Relaxed structures from a DFT study of an O vacancy near the interface of amorphous Al2O3 on amorphous In3GaZn2O8

They can include metastable forms and reference structures, such as a clean host or a free molecule. Learned potentials proposed many of the starting structures, and made any amorphous part.

A periodic cell (Al52Ga10In30O157Zn20, charge +1, net moment 1 μB), relaxed in r2SCAN:
269
Lattice="11 0 0 0 11 0 0 0 26.1985" pbc="T T T"
O 7.532 9.491 0.233
O 0.294 10.084 0.209
In 8.201 3.521 0.431
O 5.513 7.183 0.588
In 2.552 3.763 0.659
Zn 6.911 0.25 0.794
Zn 3.553 0.36 0.754
O 9.228 5.181 0.974
Ga 5.72 5.302 1.037
O 5.97 3.189 1.145
In 3.44 7.472 1.089
O 1.293 7.751 1.13
In 9.383 9.114 1.087
O 3.851 5.232 1.419
In 0.094 6.028 1.407
Zn 0.038 2.414 1.639
O 9.169 2.235 1.716
O 3.262 9.691 1.717
O 3.283 2.037 1.911
Zn 1.328 9.725 1.953
O 1.038 3.974 2.255
O 5.858 0.112 2.421
O 9.478 7.48 2.386
O 0.864 0.798 2.589
O 8.88 10.515 2.606
O 6.538 5.653 2.73
Zn 8.476 5.723 2.695
In 5.33 2.114 2.796
O 3.952 7.285 3.139
Zn 4.168 5.207 3.423
Ga 2.354 1.531 3.489
In 4.324 9.474 3.532
Ga 10.34 0.089 3.566
Zn 8.896 2.718 3.554
O 0.615 6.505 3.588
O 0.266 9.436 3.629
O 7.176 1.961 3.932
O 9.473 4.51 3.987
Ga 10.243 7.725 4.1
O 4.729 3.527 4.213
O 6.193 8.945 4.191
In 7.302 10.714 4.161
O 3.604 0.389 4.275
In 0.684 4.438 4.306
Zn 2.355 7.129 4.298
In 6.473 6.917 4.556
O 10.075 1.52 4.658
O 2.686 5.29 4.82
O 1.797 2.567 4.92
O 8.594 7.143 4.995
O 3.021 8.727 5.217
Zn 1.245 9.484 5.341
In 6.354 2.873 5.62
O 6.898 4.982 5.647
O 8.911 10.19 5.596
O 10.936 8.071 5.872
O 6.396 0.503 6.02
In 9.001 5.015 6.026
Zn 4.353 0.485 6.06
In 3.176 3.871 6.173
O 0.147 4.798 6.31
O 5.217 6.956 6.25
In 9.216 1.038 6.544
Zn 1.229 1.568 6.561
O 4.552 2.361 6.629
O 8.204 2.948 6.752
In 8.981 8.429 6.847
O 1.339 10.634 6.836
Zn 0.451 6.54 7.05
In 3.93 8.265 7.123
Zn 5.902 5.485 7.256
O 9.41 6.433 7.606
O 10.714 1.768 7.714
O 4.348 10.338 7.694
O 2.162 2.835 7.803
O 1.859 7.712 7.876
O 7.215 8.777 7.926
O 4.209 4.713 8.023
In 6.505 10.782 8.03
Ga 1.004 9.436 8.166
O 8.398 0.628 8.519
In 4.046 2.559 8.703
O 10.279 9.057 8.698
In 7.772 2.83 8.821
O 6.878 4.855 8.879
O 5.943 1.699 8.984
In 0.429 3 9.157
Zn 8.644 5.717 9.2
O 4.416 7.969 9.226
O 9.515 3.976 9.679
Zn 2.311 7.46 9.825
In 6.613 8.159 9.812
O 1.916 9.67 9.784
In 4.853 5.348 9.933
In 4.015 10.142 9.877
O 3.208 1.246 10.319
Ga 10.215 8.114 10.347
O 6.133 10.181 10.262
In 9.287 0.29 10.37
O 8.556 7.26 10.413
O 1.757 3.801 10.518
O 10.979 1.463 10.73
O 4.71 3.406 10.695
O 0.575 6.934 10.709
Zn 1.488 0.256 10.807
O 7.974 1.947 10.93
Zn 5.988 1.779 10.972
O 3.227 6.251 11.107
O 6.066 6.545 11.108
O 9.963 9.617 11.435
Ga 3.104 2.82 11.451
In 9.047 3.52 11.708
In 1.45 5.325 11.94
O 3.881 9.504 11.932
Zn 7.858 6.784 12.258
In 4.546 7.458 12.287
Zn 5.682 10.284 12.637
O 1.788 0.463 12.741
O 5.406 1.183 12.68
O 10.755 3.446 12.787
O 8.049 4.904 12.829
O 6.315 8.455 12.816
O 2.765 3.801 12.959
Ga 0.38 1.628 13.078
O 9.953 0.486 13.397
Ga 9.975 9.499 13.368
O 8.871 7.929 13.481
In 2.47 9.584 13.472
O 0.621 5.657 13.863
O 3.311 7.571 13.884
O 0.614 8.674 13.89
Ga 6.068 1.916 14.211
O 5.788 3.776 14.237
O 7.877 2.384 14.424
Zn 3.937 4.214 14.354
Al 7.593 4.219 14.412
Al 10.991 4.106 14.558
O 0.695 2.427 14.746
In 7.275 8.609 14.66
O 6.419 10.527 14.67
Al 0.678 7.137 14.815
O 9.313 9.856 15.192
In 9.196 0.985 15.351
O 9.354 4.386 15.377
O 7.249 5.686 15.454
O 3.059 9.479 15.533
Al 3.609 7.624 15.693
O 4.024 5.734 15.757
O 5.292 1.557 15.935
O 10.265 7.168 15.913
O 5.598 7.681 15.916
O 1.92 6.893 16.03
O 3.032 3.446 16.189
Al 8.842 6.131 16.189
Al 6.132 0.042 16.317
O 0.694 4.337 16.37
Al 5.691 5.846 16.376
Al 1.223 2.542 16.465
Al 2.348 5.174 16.517
Al 9.833 8.814 16.486
Al 1.985 10.337 16.552
O 8.148 8.079 16.739
O 2.052 1.027 16.802
O 7.782 0.369 16.875
O 10.353 2.025 16.888
Al 4.528 2.824 16.938
O 0.393 9.631 16.98
O 5.638 4.185 17.231
Al 9.574 3.604 17.251
O 5.486 9.79 17.375
Al 6.501 8.195 17.495
O 8.809 5.22 17.722
O 7.92 2.914 17.817
O 3.76 7.737 17.79
O 6.473 6.378 18.018
Al 7.13 4.486 18.169
O 2.647 10.205 18.247
O 2.373 5.297 18.297
Al 7.825 1.257 18.381
O 4.157 2.011 18.443
Al 4.134 9.324 18.392
O 1.412 2.654 18.573
Al 2.509 1.154 18.704
Al 0.812 9.617 18.755
Al 2.63 6.929 18.888
O 10.216 3.567 19.041
O 6.387 0.611 19.18
Al 1.077 4.384 19.186
O 1.277 7.997 19.187
O 6.745 8.551 19.246
O 10.095 9.138 19.239
Al 10.824 1.882 19.325
O 0.8 0.283 19.425
O 9.262 0.924 19.363
O 0.014 5.792 19.451
Al 7.134 6.825 19.733
Al 9.366 5.074 19.848
O 7.411 4.763 19.909
Al 10.591 7.464 19.921
Al 5.008 1.566 19.989
O 8.859 6.851 20.001
O 4.472 9.362 20.158
Al 9.387 10.394 20.25
Al 6.307 10.008 20.319
O 3.261 0.922 20.407
O 3.387 6.758 20.479
O 1.833 4.3 20.869
O 5.866 6.417 20.909
O 5.851 2.848 20.973
O 0.418 1.978 21.1
O 7.9 10.24 21.074
Al 6.072 4.652 21.344
Al 4.757 7.777 21.307
Al 0.914 0.274 21.405
O 5.476 0.383 21.386
O 1.99 9.847 21.46
Al 3.714 10.504 21.483
O 9.771 4.671 21.556
Al 2.897 5.52 21.63
O 0.042 7.496 21.629
O 10.375 10.465 21.671
O 6.103 8.811 21.96
Al 1.295 3.103 22.071
O 4.304 4.598 22.204
Al 6.456 1.683 22.321
Al 1.614 8.198 22.368
Al 0.012 5.791 22.484
O 3.533 8.292 22.556
O 8.119 2.314 22.674
O 1.792 6.326 22.736
Al 7.479 9.601 22.672
O 7.121 4.872 22.832
Al 8.772 4.141 22.944
O 2.7 2.461 22.994
O 0.96 0.504 23.322
O 0.54 4.064 23.295
O 3.888 10.925 23.286
O 8.931 8.944 23.444
Al 10.398 10.055 23.38
O 6.928 0.104 23.538
Al 4.085 3.427 23.519
O 5.522 2.405 23.683
O 9.714 5.91 23.716
O 0.7 8.882 23.836
Al 2.572 0.9 23.856
O 4.933 6.46 24.03
Al 6.481 5.787 24.23
Al 4.069 7.926 24.195
Al 8.543 1.597 24.264
Al 5.327 10.821 24.34
Al 9.174 7.413 24.394
O 9.799 0.362 24.534
O 9.29 3.382 24.581
O 7.477 7.155 24.812
O 5.312 9.115 24.8
Al 0.023 3.859 24.96
O 3.954 3.4 25.298
O 2.742 8.051 25.32
Al 0.458 0.62 25.387
O 2.269 0.611 25.523
O 7.418 1.798 25.636
Al 5.636 2.595 25.59
O 6.532 4.632 25.572
Al 0.954 8.433 25.606
O 5.125 0.779 25.821
O 10.207 7.79 25.759
Al 6.486 8.245 25.818
O 0.391 2.34 25.858
O 0.992 4.96 25.942

A periodic cell (Al52Ga10In30O157Zn20, charge +2), relaxed in r2SCAN:
269
Lattice="11 0 0 0 11 0 0 0 26.1985" pbc="T T T"
O 7.527 9.491 0.247
O 0.308 10.086 0.212
In 8.214 3.526 0.43
O 5.515 7.181 0.608
In 2.555 3.76 0.659
Zn 6.91 0.252 0.799
Zn 3.574 0.355 0.772
O 9.232 5.186 0.995
Ga 5.724 5.3 1.043
In 3.443 7.469 1.094
O 1.295 7.75 1.146
In 9.38 9.112 1.091
O 5.98 3.204 1.153
O 3.853 5.23 1.426
In 0.095 6.033 1.424
Zn 0.042 2.425 1.633
O 9.175 2.241 1.724
O 3.267 9.685 1.731
O 3.296 2.04 1.924
Zn 1.331 9.726 1.953
O 1.04 3.982 2.27
O 5.851 0.123 2.433
O 9.464 7.49 2.414
O 0.865 0.801 2.575
O 8.873 10.515 2.603
O 6.538 5.652 2.744
Zn 8.474 5.725 2.707
In 5.342 2.131 2.798
O 3.937 7.278 3.154
Zn 4.145 5.202 3.423
Ga 10.343 0.099 3.534
Ga 2.349 1.532 3.482
In 4.308 9.459 3.549
Zn 8.89 2.727 3.554
O 0.596 6.515 3.621
O 0.265 9.444 3.644
O 7.178 1.964 3.948
O 9.464 4.512 4.011
Ga 10.226 7.741 4.124
O 4.723 3.532 4.22
O 6.182 8.93 4.183
In 7.288 10.703 4.151
O 3.545 0.353 4.291
In 0.67 4.44 4.316
Zn 2.338 7.127 4.301
O 10.069 1.509 4.643
In 6.461 6.906 4.558
O 2.675 5.291 4.834
O 1.787 2.57 4.908
O 8.581 7.14 5.029
O 3.004 8.707 5.247
Zn 1.238 9.491 5.353
In 6.346 2.871 5.631
O 8.865 10.171 5.608
O 6.893 4.98 5.652
O 10.904 8.097 5.912
O 6.35 0.472 5.99
Zn 4.322 0.476 6.053
In 8.99 5.013 6.052
In 3.174 3.859 6.162
O 0.135 4.806 6.323
O 5.237 6.966 6.278
In 9.199 1.039 6.511
Zn 1.209 1.57 6.537
O 4.543 2.353 6.612
O 8.177 2.943 6.768
In 8.935 8.415 6.862
O 1.3 10.639 6.853
Zn 0.434 6.546 7.053
In 3.921 8.242 7.142
Zn 5.918 5.483 7.273
O 10.682 1.834 7.649
O 9.412 6.429 7.659
O 4.315 10.315 7.681
O 2.168 2.808 7.776
O 1.835 7.715 7.897
O 4.213 4.718 8.021
O 7.212 8.755 8.002
In 6.482 10.758 7.991
Ga 0.992 9.441 8.18
O 8.393 0.565 8.439
In 4.049 2.56 8.686
O 10.253 9.144 8.778
O 5.945 1.684 8.91
In 7.788 2.802 8.853
O 6.891 4.84 8.88
In 0.424 2.996 9.135
Zn 8.691 5.618 9.253
O 4.41 7.97 9.26
O 9.502 3.873 9.771
Zn 2.311 7.435 9.837
O 1.896 9.658 9.798
In 4.876 5.316 9.942
In 6.614 8.199 9.917
In 3.988 10.125 9.862
In 9.344 0.182 10.229
O 6.088 10.242 10.216
O 3.234 1.211 10.321
Ga 10.207 8.066 10.33
O 1.852 3.759 10.426
O 8.552 7.225 10.409
O 10.982 1.405 10.586
O 4.775 3.364 10.642
O 0.561 6.899 10.691
Zn 1.505 0.266 10.819
O 7.96 1.754 10.84
Zn 5.997 1.589 10.901
O 3.221 6.222 11.111
O 6.059 6.522 11.131
Ga 3.192 2.806 11.42
O 9.893 9.556 11.485
In 9.136 3.082 11.883
In 1.416 5.229 11.894
O 3.815 9.517 11.929
Zn 7.881 6.503 12.152
In 4.514 7.471 12.267
O 10.979 3.629 12.646
O 7.982 4.647 12.626
O 5.283 1.249 12.656
O 6.28 8.559 12.663
Zn 5.559 10.35 12.733
O 1.676 0.4 12.769
O 2.794 3.75 12.915
Ga 0.498 1.758 13.107
O 9.735 1.265 13.172
Ga 9.907 9.091 13.278
O 8.738 7.659 13.498
In 2.431 9.553 13.48
O 0.614 8.534 13.781
O 0.81 5.676 13.907
O 3.359 7.598 13.924
Ga 5.884 2.061 14.174
O 5.672 3.915 14.173
Al 7.515 4.252 14.286
Zn 3.821 4.323 14.364
O 7.67 2.457 14.488
Al 0.065 4.168 14.499
In 7.113 8.509 14.569
O 6.363 10.475 14.634
O 0.838 2.553 14.718
Al 0.716 7.126 14.861
O 9.497 9.99 14.866
O 9.374 4.468 15.047
In 9.109 1.099 15.194
O 7.245 5.753 15.329
O 2.969 9.501 15.533
Al 3.596 7.654 15.743
O 3.997 5.768 15.797
O 10.197 7.251 15.832
O 5.224 1.579 15.897
Al 8.942 5.984 15.942
O 5.563 7.704 15.901
O 1.903 6.941 16.115
O 3 3.495 16.229
Al 6.122 0.071 16.255
Al 5.707 5.875 16.338
Al 9.77 8.951 16.301
O 0.635 4.386 16.413
Al 1.205 2.591 16.469
Al 2.32 5.206 16.565
O 8.068 8.469 16.598
Al 1.926 10.388 16.559
O 10.329 2.069 16.747
O 7.791 0.412 16.781
O 2.023 1.074 16.819
Al 4.517 2.863 16.935
O 0.306 9.701 16.965
O 5.674 4.212 17.181
O 5.45 9.847 17.344
Al 9.597 3.555 17.352
O 8.827 5.181 17.522
Al 6.517 8.289 17.456
O 7.931 2.904 17.836
O 3.768 7.773 17.795
O 6.555 6.433 17.936
Al 7.176 4.507 18.108
O 2.609 10.224 18.237
Al 7.843 1.233 18.339
O 2.378 5.319 18.336
O 4.157 2.048 18.44
Al 4.118 9.373 18.384
O 1.378 2.672 18.61
Al 2.501 1.179 18.716
Al 0.763 9.636 18.752
Al 2.631 6.966 18.893
O 10.182 3.554 19.097
O 6.403 0.614 19.156
Al 1.094 4.404 19.223
O 1.26 8.011 19.159
O 6.751 8.583 19.219
O 9.276 0.923 19.349
O 10.099 9.154 19.311
Al 10.832 1.89 19.435
O 0.798 0.296 19.47
O 0.001 5.782 19.468
Al 7.144 6.851 19.679
O 7.443 4.789 19.853
Al 9.367 5.078 19.928
Al 10.595 7.473 19.923
Al 5.029 1.587 19.973
O 8.865 6.853 19.985
O 4.474 9.388 20.149
Al 6.315 10.026 20.308
Al 9.393 10.415 20.285
O 3.281 0.941 20.396
O 3.377 6.786 20.486
O 1.841 4.315 20.898
O 5.87 6.43 20.855
O 5.873 2.87 20.961
O 7.898 10.261 21.085
O 0.428 1.985 21.168
Al 6.081 4.675 21.325
Al 4.761 7.794 21.291
O 5.493 0.407 21.377
Al 0.917 0.274 21.463
O 2.005 9.864 21.492
Al 3.728 10.531 21.483
O 9.781 4.671 21.603
Al 2.908 5.545 21.645
O 0.06 7.489 21.634
O 10.366 10.496 21.72
O 6.105 8.818 21.948
Al 1.323 3.121 22.11
O 4.32 4.619 22.2
Al 6.463 1.704 22.318
Al 1.626 8.207 22.382
Al 0.031 5.801 22.523
O 3.547 8.29 22.561
O 8.127 2.323 22.688
Al 7.474 9.605 22.674
O 7.128 4.893 22.822
O 1.809 6.339 22.766
O 2.728 2.473 23.009
Al 8.769 4.141 22.975
O 0.566 4.082 23.325
O 3.912 10.939 23.288
O 0.985 0.519 23.372
Al 10.376 10.038 23.413
O 6.94 0.11 23.549
Al 4.107 3.454 23.526
O 8.916 8.934 23.456
O 5.54 2.427 23.686
O 9.726 5.912 23.749
O 0.695 8.88 23.848
Al 2.608 0.917 23.883
O 4.93 6.451 24.056
Al 6.483 5.788 24.234
Al 4.071 7.923 24.201
Al 8.538 1.581 24.272
Al 9.169 7.41 24.416
Al 5.341 10.82 24.35
O 9.801 0.357 24.552
O 9.298 3.382 24.601
O 7.475 7.149 24.832
O 5.317 9.113 24.806
Al 0.03 3.866 24.978
O 3.967 3.409 25.307
O 2.745 8.056 25.33
Al 0.483 0.622 25.374
O 2.297 0.622 25.548
O 7.423 1.801 25.649
Al 5.648 2.604 25.593
O 6.543 4.628 25.573
Al 0.958 8.436 25.617
O 5.137 0.785 25.828
O 10.206 7.795 25.778
Al 6.483 8.242 25.831
O 0.412 2.345 25.863
O 0.995 4.967 25.964

A periodic cell (Al52Ga10In30O157Zn20, charge +1, net moment 1 μB), relaxed in r2SCAN:
269
Lattice="11 0 0 0 11 0 0 0 26.1985" pbc="T T T"
O 7.536 9.487 0.24
O 0.315 10.08 0.21
In 8.207 3.528 0.439
O 5.511 7.175 0.591
In 2.558 3.749 0.666
Zn 3.583 0.347 0.777
Zn 6.934 0.253 0.807
O 9.236 5.187 0.984
Ga 5.723 5.295 1.043
O 5.981 3.195 1.148
In 3.441 7.463 1.099
O 1.293 7.744 1.143
In 9.386 9.101 1.097
O 3.853 5.224 1.423
In 0.104 6.018 1.436
Zn 0.04 2.41 1.645
O 9.17 2.239 1.722
O 3.268 9.675 1.73
O 3.292 2.031 1.922
Zn 1.333 9.721 1.963
O 1.038 3.973 2.268
O 5.857 0.12 2.42
O 9.47 7.481 2.414
O 0.863 0.788 2.581
O 8.875 10.514 2.595
O 6.544 5.646 2.731
Zn 8.48 5.718 2.708
In 5.343 2.123 2.801
O 3.932 7.267 3.154
Zn 4.148 5.196 3.429
Ga 2.349 1.521 3.49
Ga 10.338 0.081 3.555
Zn 8.888 2.718 3.56
O 0.598 6.501 3.618
O 0.266 9.43 3.648
In 4.303 9.445 3.561
O 7.177 1.954 3.951
O 9.465 4.505 4.007
Ga 10.229 7.726 4.131
O 4.728 3.525 4.214
O 6.189 8.915 4.159
In 7.286 10.695 4.154
O 3.556 0.347 4.287
In 0.671 4.425 4.323
Zn 2.338 7.115 4.318
O 10.071 1.508 4.644
In 6.466 6.894 4.563
O 2.674 5.277 4.831
O 1.788 2.558 4.916
O 8.585 7.13 5.03
O 3.004 8.698 5.252
Zn 1.236 9.477 5.369
In 6.341 2.861 5.638
O 8.881 10.164 5.593
O 6.892 4.973 5.652
O 10.91 8.078 5.915
O 6.35 0.456 5.993
Zn 4.321 0.463 6.063
In 8.991 4.999 6.059
In 3.168 3.861 6.184
O 0.137 4.795 6.326
O 5.234 6.958 6.277
In 9.199 1.032 6.515
Zn 1.216 1.558 6.554
O 4.534 2.342 6.612
O 8.179 2.938 6.77
In 8.94 8.409 6.868
O 1.303 10.626 6.868
Zn 0.434 6.532 7.074
In 3.921 8.229 7.158
Zn 5.922 5.48 7.279
O 10.684 1.819 7.659
O 9.414 6.419 7.665
O 4.316 10.302 7.693
O 2.164 2.803 7.793
O 1.834 7.703 7.917
O 4.215 4.705 8.024
O 7.216 8.746 8.01
In 6.48 10.747 8.003
Ga 0.993 9.432 8.203
O 8.389 0.564 8.442
In 4.048 2.546 8.694
O 10.251 9.132 8.797
O 5.942 1.674 8.919
In 7.789 2.792 8.86
O 6.891 4.833 8.887
In 0.418 2.986 9.15
Zn 8.691 5.611 9.261
O 4.418 7.951 9.28
O 9.5 3.866 9.792
O 1.894 9.649 9.823
In 4.88 5.312 9.947
Zn 2.315 7.421 9.856
In 6.623 8.184 9.932
In 3.988 10.115 9.876
In 9.335 0.158 10.24
O 6.089 10.23 10.247
O 3.228 1.203 10.34
O 8.561 7.205 10.434
Ga 10.213 8.052 10.351
O 1.837 3.749 10.454
O 10.966 1.401 10.615
O 4.773 3.358 10.657
O 0.57 6.889 10.726
Zn 1.496 0.263 10.837
Zn 5.993 1.595 10.912
O 7.956 1.745 10.859
O 3.225 6.206 11.131
O 6.075 6.494 11.163
Ga 3.185 2.803 11.431
O 9.909 9.536 11.516
In 9.147 3.063 11.89
In 1.414 5.223 11.918
O 3.824 9.496 11.946
Zn 7.887 6.477 12.175
In 4.524 7.452 12.279
O 5.29 1.235 12.674
O 10.973 3.62 12.691
O 8.048 4.637 12.717
O 6.291 8.546 12.682
Zn 5.581 10.338 12.707
O 1.683 0.386 12.794
O 2.796 3.748 12.935
Ga 0.51 1.749 13.133
O 9.749 1.254 13.212
Ga 9.917 9.059 13.299
O 8.748 7.626 13.54
In 2.441 9.533 13.49
O 0.624 8.521 13.825
O 3.362 7.569 13.94
O 0.797 5.657 13.952
Ga 5.898 2.023 14.194
O 5.683 3.884 14.206
Al 7.513 4.215 14.342
Zn 3.837 4.318 14.368
O 7.678 2.428 14.534
Al 0.067 4.146 14.531
In 7.126 8.515 14.579
O 6.373 10.474 14.651
O 0.857 2.546 14.751
Al 0.729 7.111 14.894
O 9.49 9.962 14.888
In 9.135 1.078 15.225
O 9.399 4.402 15.217
O 7.261 5.712 15.381
O 2.991 9.475 15.549
O 4.011 5.749 15.816
Al 3.61 7.634 15.752
O 5.237 1.563 15.926
O 10.22 7.234 15.873
O 5.579 7.686 15.913
Al 8.935 6.006 16.009
O 1.92 6.918 16.143
O 3.011 3.482 16.249
Al 6.139 0.059 16.277
Al 9.783 8.935 16.321
Al 5.714 5.859 16.368
Al 1.229 2.567 16.501
O 0.642 4.36 16.479
Al 2.338 5.186 16.589
O 8.086 8.417 16.617
Al 1.947 10.368 16.566
O 7.812 0.385 16.803
O 2.058 1.052 16.826
O 10.362 2.036 16.786
Al 4.529 2.851 16.951
O 0.324 9.69 16.971
O 5.681 4.197 17.215
Al 9.654 3.601 17.266
O 5.465 9.831 17.359
Al 6.526 8.271 17.467
O 8.848 5.215 17.6
O 7.975 2.913 17.797
O 3.784 7.755 17.811
O 6.554 6.425 17.957
Al 7.199 4.489 18.121
O 2.623 10.206 18.249
Al 7.865 1.251 18.335
O 2.399 5.305 18.357
Al 4.131 9.355 18.393
O 4.168 2.035 18.454
O 1.408 2.656 18.609
Al 2.517 1.162 18.725
Al 0.776 9.629 18.757
Al 2.638 6.956 18.904
O 10.218 3.562 19.066
O 6.423 0.624 19.157
Al 1.089 4.393 19.216
O 1.271 8.007 19.168
O 6.764 8.577 19.228
O 10.106 9.152 19.309
O 9.284 0.928 19.357
Al 10.84 1.89 19.401
O 0.807 0.29 19.462
O 0.018 5.79 19.469
Al 7.152 6.843 19.691
O 7.448 4.771 19.866
Al 9.381 5.074 19.892
Al 10.6 7.471 19.928
Al 5.042 1.577 19.982
O 8.872 6.849 19.994
O 4.486 9.377 20.156
Al 6.327 10.022 20.308
Al 9.4 10.417 20.282
O 3.288 0.927 20.407
O 3.385 6.782 20.498
O 1.839 4.31 20.898
O 5.878 6.42 20.862
O 5.882 2.858 20.969
O 0.431 1.983 21.15
O 7.908 10.257 21.087
Al 6.092 4.663 21.326
Al 4.772 7.784 21.304
O 5.503 0.394 21.375
Al 0.925 0.274 21.451
O 2.006 9.856 21.485
Al 3.733 10.514 21.489
O 9.789 4.667 21.582
Al 2.912 5.533 21.645
O 0.064 7.49 21.637
O 10.375 10.493 21.715
O 6.119 8.807 21.953
Al 1.317 3.114 22.104
O 4.324 4.606 22.196
Al 6.476 1.691 22.325
Al 1.631 8.204 22.382
Al 0.034 5.796 22.509
O 3.552 8.302 22.564
O 8.137 2.32 22.689
Al 7.483 9.603 22.676
O 7.135 4.886 22.822
O 1.813 6.334 22.762
O 2.726 2.471 23.006
Al 8.783 4.149 22.966
O 0.56 4.076 23.322
O 3.915 10.938 23.288
O 0.991 0.516 23.36
Al 10.389 10.043 23.41
O 6.937 0.104 23.543
Al 4.11 3.444 23.523
O 8.928 8.937 23.453
O 5.544 2.418 23.684
O 9.721 5.912 23.729
O 0.704 8.881 23.847
Al 2.609 0.915 23.88
O 4.938 6.455 24.025
Al 6.487 5.786 24.23
Al 4.076 7.922 24.204
Al 8.562 1.6 24.278
Al 9.173 7.409 24.409
Al 5.345 10.818 24.353
O 9.812 0.362 24.55
O 9.305 3.386 24.598
O 7.478 7.15 24.825
O 5.32 9.111 24.807
Al 0.036 3.86 24.982
O 3.969 3.403 25.302
O 2.747 8.046 25.328
Al 0.489 0.617 25.386
O 2.302 0.618 25.545
O 7.431 1.8 25.644
Al 5.65 2.597 25.592
O 6.54 4.627 25.567
Al 0.96 8.43 25.618
O 5.14 0.783 25.826
O 10.209 7.794 25.769
Al 6.488 8.241 25.831
O 0.412 2.338 25.867
O 1.003 4.962 25.962
